Relaxed structures from a DFT study of these cases:
- tricarbonyl(trimethylenemethane)ruthenium adsorbed on a full inhibitor layer of acetic acid (bound by AcOH → C2H3O* + O* + ½ H2; 3.9 per nm²) on bare Mo(110)
- the reaction Ru(tmm)(CO)3 → C7H5O3Ru* + H* (by C-H scission; Ru(tmm)(CO)3 = tricarbonyl(trimethylenemethane)ruthenium) at a full inhibitor layer of acetic acid (bound by AcOH → C2H3O* + O* + ½ H2; 3.9 per nm²) on bare Mo(110)
- the reaction Ru(tmm)(CO)3 → Ru(tmm)(CO)2* + CO* (Ru(tmm)(CO)3 = tricarbonyl(trimethylenemethane)ruthenium) at a full inhibitor layer of acetic acid (bound by AcOH → C2H3O* + O* + ½ H2; 3.9 per nm²) on bare Mo(110)
- the reaction [O]* + Ru(tmm)(CO)3 → [O]Ru(tmm)(CO)2* + CO (Ru(tmm)(CO)3 = tricarbonyl(trimethylenemethane)ruthenium) at a full inhibitor layer of acetic acid (bound by AcOH → C2H3O* + O* + ½ H2; 3.9 per nm²) on bare Mo(110)
- tricarbonyl(trimethylenemethane)ruthenium adsorbed on a full inhibitor layer of acetic acid (bound by AcOH → C2H3O* + O* + ½ H2; 3.9 per nm²), less one molecule per cell, on bare Mo(110)
- the reaction [O]* + Ru(tmm)(CO)3 → [O]Ru(tmm)(CO)2* + CO (Ru(tmm)(CO)3 = tricarbonyl(trimethylenemethane)ruthenium) at a full inhibitor layer of acetic acid (bound by AcOH → C2H3O* + O* + ½ H2; 3.9 per nm²), less one molecule per cell, on bare Mo(110)
- the reaction Ru(tmm)(CO)3 → C7H5O3Ru* + H* (by C-H scission; Ru(tmm)(CO)3 = tricarbonyl(trimethylenemethane)ruthenium) at a full inhibitor layer of acetic acid (bound by AcOH → C2H3O* + O* + ½ H2; 3.9 per nm²), less one molecule per cell, on bare Mo(110)
- the reaction Ru(tmm)(CO)3 → Ru(tmm)(CO)2* + CO* (Ru(tmm)(CO)3 = tricarbonyl(trimethylenemethane)ruthenium) at a full inhibitor layer of acetic acid (bound by AcOH → C2H3O* + O* + ½ H2; 3.9 per nm²), less one molecule per cell, on bare Mo(110)

They can include metastable forms and reference structures, such as a clean host or a free molecule. Learned potentials proposed many of the starting structures, and made any amorphous part.

A slab (C19H24Mo88O15Ru), relaxed in r2SCAN+rVV10 with the first 44 atoms held:
147
Lattice="12.9631 0 0 -6.1003 11.8623 0 0 0 27.5" pbc="T T F"
Mo 6.482 0 6
Mo 9.15 0.539 6
Mo 11.819 1.078 6
Mo 1.525 1.618 6
Mo 4.194 2.157 6
Mo 6.863 2.696 6
Mo 9.532 3.235 6
Mo -0.762 3.774 6
Mo 1.906 4.314 6
Mo 4.575 4.853 6
Mo 7.244 5.392 6
Mo -3.05 5.931 6
Mo -0.381 6.47 6
Mo 2.288 7.01 6
Mo 4.957 7.549 6
Mo 7.625 8.088 6
Mo -2.669 8.627 6
Mo 0 9.166 6
Mo 2.669 9.706 6
Mo 5.338 10.245 6
Mo -4.957 10.784 6
Mo -2.288 11.323 6
Mo 0 0 8.223
Mo 2.669 0.539 8.223
Mo 5.338 1.078 8.223
Mo 8.007 1.618 8.223
Mo 10.676 2.157 8.223
Mo 0.381 2.696 8.223
Mo 3.05 3.235 8.223
Mo 5.719 3.774 8.223
Mo 8.388 4.314 8.223
Mo -1.906 4.853 8.223
Mo 0.763 5.392 8.223
Mo 3.431 5.931 8.223
Mo 6.1 6.47 8.223
Mo 8.769 7.01 8.223
Mo -1.525 7.549 8.223
Mo 1.144 8.088 8.223
Mo 3.813 8.627 8.223
Mo 6.482 9.166 8.223
Mo -3.813 9.706 8.223
Mo -1.144 10.245 8.223
Mo 1.525 10.784 8.223
Mo 4.194 11.323 8.223
Mo 6.861 2.722 10.427
Mo 4.601 4.848 10.421
Mo 9.892 5.936 10.439
Mo 2.326 7.003 10.443
Mo 0.029 9.15 10.41
Mo -2.256 11.302 10.388
Mo 9.144 0.564 10.475
Mo 11.84 1.082 10.476
Mo 1.518 1.633 10.476
Mo 4.189 2.158 10.472
Mo 9.495 3.26 10.472
Mo -0.785 3.758 10.481
Mo 1.895 4.29 10.485
Mo 7.253 5.429 10.458
Mo -0.377 6.47 10.456
Mo 4.978 7.569 10.51
Mo 7.613 8.113 10.461
Mo -2.651 8.637 10.495
Mo 2.689 9.724 10.453
Mo 5.34 10.284 10.481
Mo -4.92 10.792 10.454
Mo 0.383 11.855 10.46
Mo 0.764 5.456 12.548
Mo 0.037 0.171 12.634
Mo 2.727 0.525 12.632
Mo 5.355 1.105 12.594
Mo 3.09 3.309 12.637
Mo 5.711 3.798 12.579
Mo -1.514 7.542 12.605
Mo 1.205 8.106 12.637
Mo 3.881 8.668 12.646
Mo -3.851 9.78 12.648
Mo 1.556 10.698 12.628
Mo 7.967 1.56 12.677
Mo 10.673 2.192 12.672
Mo 8.433 4.256 12.653
Mo -1.81 4.898 12.677
Mo 3.388 5.896 12.662
Mo 6.054 6.461 12.662
Mo 8.824 7.073 12.711
Mo 6.56 9.346 12.7
Mo -1.073 10.271 12.703
Mo 4.222 11.313 12.778
Mo 0.309 2.81 13.027
O 1.853 6.578 13.845
O 4.508 7.101 13.805
O 8.69 0.042 13.874
O 9.04 2.759 13.87
O 4.974 9.797 13.916
O -0.305 4.493 13.975
O 11.562 0.688 14.142
O 9.452 5.487 14.141
O 7.187 7.653 14.075
O -0.428 8.681 14.122
C 4.348 0.048 14.173
C 1.639 1.324 14.23
C -2.506 6.46 14.209
C 8.125 8.687 14.236
C 0.581 9.641 14.243
O -2.624 10.811 14.16
O 1.965 2.677 14.329
C 11.851 2.056 14.42
H 6.091 3.212 14.986
H 4.359 3.841 15.272
C 5.42 3.919 15.485
H -5.593 11.85 15.517
C 4.749 0.467 15.559
C 1.318 0.717 15.571
H 5.777 0.839 15.563
C -2.055 6.661 15.629
C 8.34 8.95 15.695
C 0.954 9.853 15.677
C 11.38 2.474 15.774
H -1.153 6.065 15.804
H -1.807 7.702 15.827
H 1.593 10.729 15.788
H 4.107 1.273 15.923
H 10.318 2.236 15.899
H -1.437 3.545 15.9
H -3.817 9.663 15.853
H 2.19 0.195 15.971
H 7.997 4.435 15.969
C 5.942 5.14 16.026
H 1.506 8.973 16.026
H 7.417 9.349 16.13
H 8.578 8.018 16.214
H 1.043 1.507 16.273
H -2.83 6.323 16.321
H 0.068 9.957 16.308
H -1.414 11.491 16.258
C 7.288 5.059 16.499
H 11.935 1.95 16.558
H 3.979 5.857 16.583
C 5.029 5.86 16.849
H 7.7 5.915 17.021
H 5.386 6.736 17.377
Ru 5.789 3.911 17.702
O 7.438 1.338 17.827
C 6.81 2.295 17.805
C 4.093 3.17 18.197
O 3.065 2.726 18.433
C 6.258 4.589 19.424
O 6.548 5.032 20.437

A slab (C19H24Mo88O15Ru), relaxed in r2SCAN+rVV10 with the first 44 atoms held:
147
Lattice="12.9631 0 0 -6.1003 11.8623 0 0 0 27.5" pbc="T T F"
Mo 6.482 0 6
Mo 9.15 0.539 6
Mo 11.819 1.078 6
Mo 1.525 1.618 6
Mo 4.194 2.157 6
Mo 6.863 2.696 6
Mo 9.532 3.235 6
Mo -0.762 3.774 6
Mo 1.906 4.314 6
Mo 4.575 4.853 6
Mo 7.244 5.392 6
Mo -3.05 5.931 6
Mo -0.381 6.47 6
Mo 2.288 7.01 6
Mo 4.957 7.549 6
Mo 7.625 8.088 6
Mo -2.669 8.627 6
Mo 0 9.166 6
Mo 2.669 9.706 6
Mo 5.338 10.245 6
Mo -4.957 10.784 6
Mo -2.288 11.323 6
Mo 0 0 8.223
Mo 2.669 0.539 8.223
Mo 5.338 1.078 8.223
Mo 8.007 1.618 8.223
Mo 10.676 2.157 8.223
Mo 0.381 2.696 8.223
Mo 3.05 3.235 8.223
Mo 5.719 3.774 8.223
Mo 8.388 4.314 8.223
Mo -1.906 4.853 8.223
Mo 0.763 5.392 8.223
Mo 3.431 5.931 8.223
Mo 6.1 6.47 8.223
Mo 8.769 7.01 8.223
Mo -1.525 7.549 8.223
Mo 1.144 8.088 8.223
Mo 3.813 8.627 8.223
Mo 6.482 9.166 8.223
Mo -3.813 9.706 8.223
Mo -1.144 10.245 8.223
Mo 1.525 10.784 8.223
Mo 4.194 11.323 8.223
Mo 6.861 2.723 10.43
Mo 4.599 4.846 10.425
Mo 9.889 5.935 10.44
Mo 2.326 7 10.441
Mo 0.026 9.148 10.406
Mo 2.688 9.724 10.449
Mo -2.256 11.303 10.39
Mo 9.145 0.564 10.473
Mo 11.841 1.084 10.473
Mo 1.521 1.633 10.477
Mo 4.191 2.159 10.477
Mo 9.495 3.259 10.471
Mo -0.787 3.757 10.481
Mo 1.895 4.289 10.486
Mo 7.252 5.427 10.46
Mo -0.38 6.468 10.458
Mo 4.976 7.568 10.508
Mo 7.613 8.115 10.46
Mo -2.65 8.636 10.494
Mo 5.341 10.285 10.479
Mo -4.918 10.795 10.453
Mo 0.384 11.852 10.459
Mo 0.043 0.175 12.632
Mo 2.73 0.527 12.641
Mo 5.352 1.103 12.601
Mo 3.094 3.311 12.638
Mo 5.712 3.798 12.599
Mo 0.763 5.456 12.551
Mo -1.52 7.537 12.605
Mo 1.201 8.106 12.629
Mo 3.879 8.675 12.639
Mo -3.855 9.783 12.642
Mo 1.557 10.697 12.626
Mo 7.969 1.557 12.67
Mo 10.677 2.193 12.671
Mo 8.433 4.257 12.655
Mo -1.807 4.889 12.684
Mo 3.389 5.897 12.667
Mo 6.049 6.463 12.654
Mo 8.826 7.067 12.708
Mo 6.559 9.351 12.697
Mo -1.067 10.261 12.702
Mo 4.222 11.316 12.776
Mo 0.32 2.809 13.029
O 1.848 6.582 13.843
O 4.506 7.12 13.796
O 8.689 0.04 13.874
O 9.042 2.753 13.864
O 4.974 9.801 13.912
O -0.3 4.49 13.98
O 11.566 0.69 14.136
O 7.18 7.673 14.055
O -0.441 8.684 14.124
O -2.64 10.809 14.144
C 4.379 0.01 14.18
C 1.646 1.327 14.241
O 9.405 5.496 14.159
C -2.518 6.433 14.211
C 8.14 8.686 14.228
C 0.603 9.609 14.24
O 1.974 2.678 14.339
C 11.857 2.059 14.418
H 5.199 2.893 15.169
H 6.962 3.446 15.354
C 5.906 3.645 15.503
H -5.589 11.85 15.521
C 4.777 0.354 15.587
C 1.32 0.718 15.58
H 5.804 0.725 15.627
C -2.056 6.644 15.627
C 5.441 4.984 15.714
C 8.354 8.939 15.69
C 1.015 9.78 15.669
C 11.388 2.473 15.773
H 3.353 4.384 15.773
H -1.126 6.089 15.788
H -1.852 7.694 15.83
H 1.701 10.62 15.776
H 10.319 2.267 15.889
H -1.399 3.539 15.913
H -3.792 9.638 15.852
H 2.191 0.198 15.984
H 4.123 1.129 15.993
H 1.528 8.867 15.99
C 4.081 5.1 16.14
H 7.438 9.355 16.124
H 7.426 5.719 16.156
H 8.572 8.003 16.212
H -1.402 11.339 16.235
H 1.04 1.506 16.282
H -2.806 6.269 16.328
H 0.151 9.919 16.323
C 6.37 5.85 16.366
H 3.699 6.086 16.375
H 11.922 1.925 16.555
H 6.05 6.853 16.618
Ru 5.49 4.242 17.659
C 4.379 2.784 18.214
C 7.146 3.621 18.405
O 3.688 1.93 18.535
O 8.154 3.264 18.809
C 5.014 5.398 19.092
O 4.721 6.125 19.924

A slab (C19H24Mo88O15Ru), relaxed in r2SCAN+rVV10 with the first 44 atoms held:
147
Lattice="12.9631 0 0 -6.1003 11.8623 0 0 0 27.5" pbc="T T F"
Mo 6.482 0 6
Mo 9.15 0.539 6
Mo 11.819 1.078 6
Mo 1.525 1.618 6
Mo 4.194 2.157 6
Mo 6.863 2.696 6
Mo 9.532 3.235 6
Mo -0.762 3.774 6
Mo 1.906 4.314 6
Mo 4.575 4.853 6
Mo 7.244 5.392 6
Mo -3.05 5.931 6
Mo -0.381 6.47 6
Mo 2.288 7.01 6
Mo 4.957 7.549 6
Mo 7.625 8.088 6
Mo -2.669 8.627 6
Mo 0 9.166 6
Mo 2.669 9.706 6
Mo 5.338 10.245 6
Mo -4.957 10.784 6
Mo -2.288 11.323 6
Mo 0 0 8.223
Mo 2.669 0.539 8.223
Mo 5.338 1.078 8.223
Mo 8.007 1.618 8.223
Mo 10.676 2.157 8.223
Mo 0.381 2.696 8.223
Mo 3.05 3.235 8.223
Mo 5.719 3.774 8.223
Mo 8.388 4.314 8.223
Mo -1.906 4.853 8.223
Mo 0.763 5.392 8.223
Mo 3.431 5.931 8.223
Mo 6.1 6.47 8.223
Mo 8.769 7.01 8.223
Mo -1.525 7.549 8.223
Mo 1.144 8.088 8.223
Mo 3.813 8.627 8.223
Mo 6.482 9.166 8.223
Mo -3.813 9.706 8.223
Mo -1.144 10.245 8.223
Mo 1.525 10.784 8.223
Mo 4.194 11.323 8.223
Mo 1.531 1.627 10.444
Mo 4.186 2.171 10.444
Mo -0.765 3.768 10.449
Mo 1.906 4.318 10.444
Mo 9.901 5.933 10.444
Mo 2.327 7.009 10.427
Mo 0.023 9.155 10.396
Mo 5.318 10.26 10.44
Mo 0.386 11.84 10.414
Mo 9.149 0.561 10.466
Mo 11.824 1.074 10.462
Mo 6.865 2.71 10.461
Mo 9.517 3.248 10.488
Mo 4.623 4.882 10.456
Mo 7.25 5.407 10.491
Mo -0.379 6.48 10.464
Mo 4.966 7.579 10.474
Mo 7.628 8.109 10.469
Mo -2.642 8.652 10.523
Mo 2.682 9.719 10.452
Mo -4.932 10.789 10.462
Mo -2.298 11.319 10.485
Mo -0.001 0.146 12.544
Mo 0.778 5.428 12.533
Mo 5.356 1.032 12.599
Mo 3.098 3.293 12.589
Mo 1.21 8.093 12.635
Mo 3.903 8.605 12.632
Mo 1.505 10.721 12.601
Mo 2.677 0.611 12.697
Mo 7.979 1.551 12.661
Mo 10.668 2.206 12.665
Mo 0.243 2.796 12.707
Mo 5.638 3.638 12.674
Mo 8.418 4.288 12.686
Mo -1.839 4.938 12.669
Mo 3.412 5.915 12.683
Mo 8.849 7.09 12.682
Mo -1.522 7.588 12.659
Mo 6.57 9.251 12.658
Mo 4.228 11.286 12.739
Mo -3.861 9.824 12.814
Mo -1.137 10.263 12.763
Mo 6.118 6.39 12.851
O 8.71 0.018 13.824
O 1.834 6.532 13.815
O 4.977 9.773 13.848
O 9.109 2.725 13.851
O -0.276 4.375 13.885
O 4.435 7.106 13.969
C 6.607 4.948 14.083
O 9.497 5.516 14.115
O 7.37 7.699 14.09
O 11.524 0.546 14.177
C -0.532 1.568 14.247
C 4.279 1.867 14.204
C -2.454 6.473 14.244
O -0.252 8.634 14.157
O 2.93 2.08 14.283
C 0.611 9.721 14.251
C 7.916 8.974 14.353
O -3.486 11.249 14.408
C -2.36 10.528 14.493
O 6.552 3.974 14.827
H 5.964 1.459 15.508
C 4.91 1.732 15.564
C 0.964 10.141 15.649
C -0.097 1.851 15.65
H 0.698 2.595 15.679
C -2.06 6.574 15.683
C 7.575 9.4 15.741
H 2.008 10.44 15.693
H 4.673 4.593 15.841
H -1.165 7.171 15.815
H 6.503 9.268 15.901
C -2.137 10.043 15.895
H -5.118 10.44 15.908
H 0.378 11.018 15.934
H -1.427 9.23 15.953
H 0.253 0.928 16.124
H 4.354 0.965 16.108
H 4.831 2.662 16.131
H -1.861 5.568 16.064
H -0.954 2.224 16.221
H 6.661 6.157 16.209
H -2.884 7 16.266
C 2.14 7.173 16.329
Ru 4.002 7.29 16.254
H -3.082 9.737 16.338
H 0.778 9.349 16.371
H 8.086 8.768 16.476
C 4.154 9.149 16.529
H -1.757 10.869 16.503
O 1.045 6.983 16.649
C 4.171 5.101 16.65
O 4.226 10.245 16.884
H 3.261 4.647 17.024
C 6.053 6.627 16.971
C 4.929 5.945 17.516
H 6.551 7.354 17.6
C 4.104 6.792 18.344
H 3.184 6.384 18.749
H 4.589 7.539 18.962

A slab (C19H24Mo88O15Ru), relaxed in r2SCAN+rVV10 with the first 44 atoms held:
147
Lattice="12.9631 0 0 -6.1003 11.8623 0 0 0 27.5" pbc="T T F"
Mo 6.482 0 6
Mo 9.15 0.539 6
Mo 11.819 1.078 6
Mo 1.525 1.618 6
Mo 4.194 2.157 6
Mo 6.863 2.696 6
Mo 9.532 3.235 6
Mo -0.762 3.774 6
Mo 1.906 4.314 6
Mo 4.575 4.853 6
Mo 7.244 5.392 6
Mo -3.05 5.931 6
Mo -0.381 6.47 6
Mo 2.288 7.01 6
Mo 4.957 7.549 6
Mo 7.625 8.088 6
Mo -2.669 8.627 6
Mo 0 9.166 6
Mo 2.669 9.706 6
Mo 5.338 10.245 6
Mo -4.957 10.784 6
Mo -2.288 11.323 6
Mo 0 0 8.223
Mo 2.669 0.539 8.223
Mo 5.338 1.078 8.223
Mo 8.007 1.618 8.223
Mo 10.676 2.157 8.223
Mo 0.381 2.696 8.223
Mo 3.05 3.235 8.223
Mo 5.719 3.774 8.223
Mo 8.388 4.314 8.223
Mo -1.906 4.853 8.223
Mo 0.763 5.392 8.223
Mo 3.431 5.931 8.223
Mo 6.1 6.47 8.223
Mo 8.769 7.01 8.223
Mo -1.525 7.549 8.223
Mo 1.144 8.088 8.223
Mo 3.813 8.627 8.223
Mo 6.482 9.166 8.223
Mo -3.813 9.706 8.223
Mo -1.144 10.245 8.223
Mo 1.525 10.784 8.223
Mo 4.194 11.323 8.223
Mo 1.536 1.638 10.445
Mo 6.863 2.691 10.445
Mo 1.898 4.322 10.435
Mo 4.593 4.858 10.422
Mo 9.896 5.925 10.443
Mo 2.318 7.007 10.419
Mo 0.022 9.16 10.385
Mo 2.688 9.714 10.446
Mo 0.384 11.836 10.434
Mo 9.147 0.558 10.478
Mo 11.828 1.08 10.47
Mo 4.193 2.179 10.471
Mo 9.517 3.248 10.497
Mo -0.767 3.765 10.461
Mo 7.249 5.403 10.476
Mo -0.385 6.478 10.458
Mo 4.982 7.562 10.486
Mo 7.631 8.11 10.46
Mo -2.645 8.647 10.511
Mo 5.336 10.27 10.458
Mo -4.921 10.791 10.46
Mo -2.285 11.343 10.497
Mo 0.017 0.154 12.567
Mo 3.099 3.284 12.618
Mo 0.782 5.432 12.552
Mo 6.035 6.508 12.648
Mo -1.511 7.574 12.635
Mo 1.206 8.085 12.601
Mo 3.896 8.65 12.609
Mo 1.481 10.723 12.633
Mo 2.637 0.653 12.711
Mo 5.363 1.102 12.685
Mo 7.934 1.56 12.698
Mo 10.667 2.215 12.691
Mo 0.279 2.812 12.705
Mo 5.73 3.809 12.725
Mo 8.447 4.227 12.684
Mo -1.846 4.961 12.672
Mo 3.384 5.901 12.652
Mo 8.828 7.105 12.74
Mo 6.58 9.278 12.691
Mo -3.904 9.835 12.728
Mo -1.089 10.269 12.736
Mo 4.204 11.294 12.743
O 8.698 0.015 13.842
O 1.837 6.571 13.828
O 4.472 7.105 13.811
O 9.115 2.711 13.889
O -0.272 4.37 13.889
O 4.973 9.793 13.855
O 11.484 0.614 14.141
O 9.46 5.506 14.147
O 7.166 7.681 14.098
O -0.337 8.636 14.136
C -0.514 1.586 14.241
C -2.467 6.447 14.239
O 3.14 2.068 14.296
C 4.531 2.211 14.294
C 6.427 4.729 14.324
C 8.16 8.648 14.286
C 0.714 9.548 14.252
O -3.453 11.168 14.343
C -2.092 11.115 14.354
O 6.681 5.149 15.414
C -0.078 1.832 15.649
C 1.308 9.544 15.63
H 0.756 2.533 15.687
C 5.023 2.535 15.673
H 6.109 2.471 15.736
C -2.028 6.583 15.665
C -4.551 8.867 15.747
H 2.088 10.301 15.709
H -1.373 7.439 15.804
H 1.755 8.56 15.814
C -1.582 11.219 15.761
H -0.564 11.596 15.815
H -1.472 5.68 15.942
H -3.523 9.17 15.93
H 4.724 3.536 15.989
H 0.225 0.886 16.111
H 7.753 9.656 16.12
H -0.914 2.244 16.223
H -1.597 10.214 16.2
H -2.897 6.663 16.322
H 8.186 7.952 16.301
H 4.577 1.84 16.388
H 0.558 9.714 16.404
H -2.254 11.841 16.355
O 2.692 5.39 16.637
O 5.193 8.971 16.676
C 3.814 5.615 16.774
C 5.381 7.838 16.763
Ru 5.6 6.023 17.206
H 8.329 5.616 17.947
H 6.877 3.595 18.009
C 7.514 6.181 18.39
C 6.1 4.205 18.455
H 7.751 7.176 18.746
H 5.235 3.682 18.844
C 6.445 5.469 19.008
C 5.299 6.298 19.312
H 4.41 5.821 19.706
H 5.473 7.309 19.662

A slab (C12H18Mo88O12), relaxed in r2SCAN+rVV10 with the first 44 atoms held:
130
Lattice="12.9631 0 0 -6.1003 11.8623 0 0 0 25" pbc="T T F"
Mo 6.482 0 6
Mo 9.15 0.539 6
Mo 11.819 1.078 6
Mo 1.525 1.618 6
Mo 4.194 2.157 6
Mo 6.863 2.696 6
Mo 9.532 3.235 6
Mo -0.762 3.774 6
Mo 1.906 4.314 6
Mo 4.575 4.853 6
Mo 7.244 5.392 6
Mo -3.05 5.931 6
Mo -0.381 6.47 6
Mo 2.288 7.01 6
Mo 4.957 7.549 6
Mo 7.625 8.088 6
Mo -2.669 8.627 6
Mo 0 9.166 6
Mo 2.669 9.706 6
Mo 5.338 10.245 6
Mo -4.957 10.784 6
Mo -2.288 11.323 6
Mo 0 0 8.223
Mo 2.669 0.539 8.223
Mo 5.338 1.078 8.223
Mo 8.007 1.618 8.223
Mo 10.676 2.157 8.223
Mo 0.381 2.696 8.223
Mo 3.05 3.235 8.223
Mo 5.719 3.774 8.223
Mo 8.388 4.314 8.223
Mo -1.906 4.853 8.223
Mo 0.763 5.392 8.223
Mo 3.431 5.931 8.223
Mo 6.1 6.47 8.223
Mo 8.769 7.01 8.223
Mo -1.525 7.549 8.223
Mo 1.144 8.088 8.223
Mo 3.813 8.627 8.223
Mo 6.482 9.166 8.223
Mo -3.813 9.706 8.223
Mo -1.144 10.245 8.223
Mo 1.525 10.784 8.223
Mo 4.194 11.323 8.223
Mo 1.887 4.325 10.422
Mo 4.602 4.848 10.426
Mo 9.895 5.93 10.44
Mo 2.32 7.002 10.425
Mo 0.023 9.154 10.386
Mo 0.38 11.835 10.433
Mo 9.144 0.56 10.479
Mo 11.828 1.08 10.47
Mo 1.535 1.629 10.451
Mo 4.186 2.166 10.462
Mo 6.856 2.707 10.454
Mo 9.515 3.25 10.51
Mo -0.767 3.763 10.454
Mo 7.263 5.415 10.458
Mo -0.387 6.48 10.462
Mo 4.985 7.556 10.501
Mo 7.629 8.109 10.466
Mo -2.648 8.65 10.51
Mo 2.689 9.715 10.454
Mo 5.331 10.266 10.462
Mo -4.916 10.798 10.472
Mo -2.29 11.341 10.501
Mo 0.016 0.141 12.566
Mo 3.074 3.288 12.575
Mo 5.74 3.814 12.609
Mo 0.782 5.43 12.551
Mo 3.384 5.918 12.644
Mo -1.533 7.584 12.633
Mo 1.205 8.086 12.613
Mo 3.881 8.65 12.629
Mo 1.475 10.724 12.63
Mo 5.383 1.104 12.659
Mo 7.958 1.564 12.697
Mo 10.678 2.195 12.686
Mo 0.272 2.803 12.711
Mo 8.426 4.243 12.676
Mo -1.83 4.939 12.669
Mo 6.046 6.447 12.67
Mo 8.824 7.087 12.732
Mo 6.579 9.275 12.694
Mo -3.916 9.818 12.746
Mo -1.095 10.277 12.745
Mo 2.688 0.643 12.758
Mo 4.215 11.294 12.755
O 8.7 0.011 13.848
O 1.84 6.562 13.844
O 4.501 7.088 13.815
O 9.112 2.734 13.884
O -0.266 4.366 13.9
O 4.97 9.781 13.877
C 4.587 2.464 14.117
O 9.449 5.49 14.14
O 7.157 7.637 14.104
O -0.368 8.623 14.135
O 11.511 0.589 14.176
C -2.458 6.415 14.227
C 0.642 9.576 14.248
C -0.497 1.57 14.25
O 3.235 2.149 14.306
C 8.14 8.619 14.296
C -2.036 11.267 14.323
O -3.411 11.14 14.365
H 5.977 3.95 14.936
C 5.18 3.244 15.263
H 5.628 0.078 15.663
C -0.029 1.815 15.65
H 0.805 2.516 15.667
C -2.002 6.529 15.65
C 1.153 9.662 15.656
C -1.528 11.675 15.677
H 4.412 3.832 15.773
H -1.324 7.369 15.786
C 8.365 8.836 15.763
H 1.872 10.475 15.754
H -1.469 5.61 15.917
H 1.652 8.719 15.904
H 5.681 2.577 15.974
H -3.617 9.263 15.957
H 3.981 0.644 16.069
H 0.288 0.87 16.104
H 7.609 9.531 16.146
H -0.852 2.228 16.243
H -2.859 6.63 16.318
H 8.254 7.892 16.3
H 0.338 9.805 16.368
H -1.667 10.829 16.362

A slab (C12H18Mo88O12), relaxed in r2SCAN+rVV10 with the first 44 atoms held:
130
Lattice="12.9631 0 0 -6.1003 11.8623 0 0 0 25" pbc="T T F"
Mo 6.482 0 6
Mo 9.15 0.539 6
Mo 11.819 1.078 6
Mo 1.525 1.618 6
Mo 4.194 2.157 6
Mo 6.863 2.696 6
Mo 9.532 3.235 6
Mo -0.762 3.774 6
Mo 1.906 4.314 6
Mo 4.575 4.853 6
Mo 7.244 5.392 6
Mo -3.05 5.931 6
Mo -0.381 6.47 6
Mo 2.288 7.01 6
Mo 4.957 7.549 6
Mo 7.625 8.088 6
Mo -2.669 8.627 6
Mo 0 9.166 6
Mo 2.669 9.706 6
Mo 5.338 10.245 6
Mo -4.957 10.784 6
Mo -2.288 11.323 6
Mo 0 0 8.223
Mo 2.669 0.539 8.223
Mo 5.338 1.078 8.223
Mo 8.007 1.618 8.223
Mo 10.676 2.157 8.223
Mo 0.381 2.696 8.223
Mo 3.05 3.235 8.223
Mo 5.719 3.774 8.223
Mo 8.388 4.314 8.223
Mo -1.906 4.853 8.223
Mo 0.763 5.392 8.223
Mo 3.431 5.931 8.223
Mo 6.1 6.47 8.223
Mo 8.769 7.01 8.223
Mo -1.525 7.549 8.223
Mo 1.144 8.088 8.223
Mo 3.813 8.627 8.223
Mo 6.482 9.166 8.223
Mo -3.813 9.706 8.223
Mo -1.144 10.245 8.223
Mo 1.525 10.784 8.223
Mo 4.194 11.323 8.223
Mo 6.866 2.73 10.436
Mo 4.601 4.849 10.429
Mo 2.327 7.001 10.44
Mo 7.599 8.123 10.43
Mo 0.026 9.148 10.41
Mo -2.257 11.3 10.386
Mo 9.143 0.562 10.469
Mo 11.836 1.084 10.47
Mo 1.514 1.632 10.477
Mo 4.185 2.154 10.471
Mo 9.5 3.276 10.486
Mo -0.785 3.764 10.484
Mo 1.894 4.284 10.488
Mo 7.259 5.438 10.463
Mo 9.888 5.933 10.457
Mo -0.382 6.472 10.451
Mo 4.978 7.572 10.506
Mo -2.656 8.631 10.496
Mo 2.686 9.723 10.453
Mo 5.331 10.292 10.475
Mo -4.926 10.793 10.453
Mo 0.378 11.85 10.459
Mo 5.715 3.791 12.533
Mo 0.76 5.452 12.549
Mo 0.044 0.183 12.626
Mo 2.734 0.499 12.616
Mo 5.348 1.105 12.606
Mo -1.503 7.51 12.572
Mo 1.204 8.093 12.637
Mo 3.889 8.65 12.64
Mo 1.56 10.681 12.621
Mo 7.959 1.535 12.669
Mo 10.669 2.175 12.652
Mo 3.093 3.3 12.652
Mo -1.873 4.966 12.733
Mo 3.389 5.879 12.674
Mo 6.103 6.426 12.692
Mo 8.779 7.119 12.721
Mo 6.55 9.349 12.678
Mo -3.818 9.763 12.661
Mo -1.07 10.284 12.705
Mo 8.441 4.261 12.759
Mo 4.224 11.31 12.769
Mo 0.27 2.838 13.029
O 9.059 2.673 13.849
O 1.861 6.58 13.842
O 4.525 7.085 13.791
O 8.683 0.018 13.868
O 4.97 9.798 13.903
O -0.313 4.532 13.982
O 11.549 0.71 14.138
O 7.142 7.708 14.079
O -0.437 8.64 14.086
C 4.334 0.06 14.182
C 1.598 1.303 14.187
C 8.085 8.732 14.249
C 0.545 9.631 14.228
O -2.607 10.804 14.189
O 1.938 2.655 14.299
O 9.733 4.969 14.333
C -2.937 6.324 14.251
C 11.84 2.069 14.426
C 1.284 0.699 15.532
H 5.719 0.997 15.532
H -5.633 11.839 15.487
C 4.729 0.533 15.554
C -2.373 6.796 15.567
H -2.199 7.869 15.584
C 8.214 9.051 15.707
C 0.89 9.841 15.669
C 11.359 2.494 15.77
H -1.43 6.281 15.779
H 1.501 10.734 15.794
H 2.155 0.17 15.925
H 4.027 1.29 15.913
H 10.307 2.225 15.902
H -1.497 3.571 15.877
H -3.915 9.724 15.895
H 1.462 8.975 16.021
H 7.289 9.523 16.052
H 1.019 1.492 16.233
H 8.35 8.133 16.281
H -0.011 9.913 16.285
H -1.351 11.566 16.266
H -3.078 6.532 16.363
H -1.026 1.999 16.556
